Relaxed crystal structures

PdCdSb (F-43m), relaxed in r2SCAN:
{"group": "F-43m", "cell": {"a": 6.404}, "sites": [["Pd", "4a", 0, 0, 0], ["Cd", "4c", 0.25, 0.25, 0.25], ["Sb", "4d", 0.75, 0.75, 0.75]]}

YZrSb (I4/mmm), relaxed in r2SCAN:
{"group": "I4/mmm", "cell": {"a": 4.278, "c": 16.67}, "sites": [["Zr", "4c", 0, 0.5, 0], ["Y", "4e", 0, 0, 0.3232], ["Sb", "4e", 0, 0, 0.1322]]}

ScHfSb (P4/nmm), relaxed in r2SCAN:
{"group": "P4/nmm", "origin": 2, "cell": {"a": 4.199, "c": 7.769}, "sites": [["Sc", "2c", 0.25, 0.25, 0.3412], ["Hf", "2a", 0.75, 0.25, 0], ["Sb", "2c", 0.25, 0.25, 0.7203]]}

Y16Hf15Sb16 (I-42m), no spin, relaxed in r2SCAN:
{"group": "I-42m", "cell": {"a": 12.083, "c": 16.36}, "sites": [["Hf", "2b", 0, 0, 0.5], ["Hf", "4c", 0, 0.5, 0], ["Hf", "8f", 0.2374, 0, 0], ["Hf", "8g", 0.2496, 0, 0.5], ["Hf", "8i", 0.2497, 0.2497, -0.0013], ["Y", "8i", 0.1227, 0.1227, 0.1755], ["Y", "8i", 0.3736, 0.3736, 0.1745], ["Y", "16j", 0.3765, 0.8751, 0.1755], ["Sb", "8i", 0.1266, 0.1266, 0.8664], ["Sb", "8i", 0.3754, 0.3754, 0.8685], ["Sb", "16j", 0.3727, 0.8765, 0.8704]]}

ThZrSb (P4/nmm), relaxed in r2SCAN:
{"group": "P4/nmm", "origin": 2, "cell": {"a": 4.348, "c": 8.628}, "sites": [["Th", "2c", 0.25, 0.25, 0.3603], ["Zr", "2a", 0.75, 0.25, 0], ["Sb", "2c", 0.25, 0.25, 0.7542]]}

ZrSiSb (P4/nmm), relaxed in r2SCAN:
{"group": "P4/nmm", "origin": 2, "cell": {"a": 3.749, "c": 8.699}, "sites": [["Zr", "2c", 0.25, 0.25, 0.2434], ["Si", "2a", 0.75, 0.25, 0], ["Sb", "2c", 0.25, 0.25, 0.6083]]}

ZrGeSb (P4/nmm), relaxed in r2SCAN:
{"group": "P4/nmm", "origin": 2, "cell": {"a": 3.822, "c": 8.7}, "sites": [["Zr", "2c", 0.25, 0.25, 0.2494], ["Ge", "2a", 0.75, 0.25, 0], ["Sb", "2c", 0.25, 0.25, 0.6107]]}

NbAlSb (P4/nmm), relaxed in r2SCAN:
{"group": "P4/nmm", "origin": 2, "cell": {"a": 3.757, "c": 8.358}, "sites": [["Nb", "2c", 0.25, 0.25, 0.2567], ["Al", "2a", 0.75, 0.25, 0], ["Sb", "2c", 0.25, 0.25, 0.6236]]}

ZrSiSb (Pnma), relaxed in r2SCAN:
{"group": "Pnma", "cell": {"a": 6.858, "b": 3.75, "c": 9.607}, "sites": [["Zr", "4c", 0.2555, 0.25, 0.1652], ["Si", "4c", 0.8921, 0.25, 0.0371], ["Sb", "4c", 0.4024, 0.25, 0.8686]]}

ZrSiSb (I4/mmm), relaxed in r2SCAN:
{"group": "I4/mmm", "cell": {"a": 3.79, "c": 17.037}, "sites": [["Si", "4c", 0, 0.5, 0], ["Zr", "4e", 0, 0, 0.119], ["Sb", "4e", 0, 0, 0.3055]]}
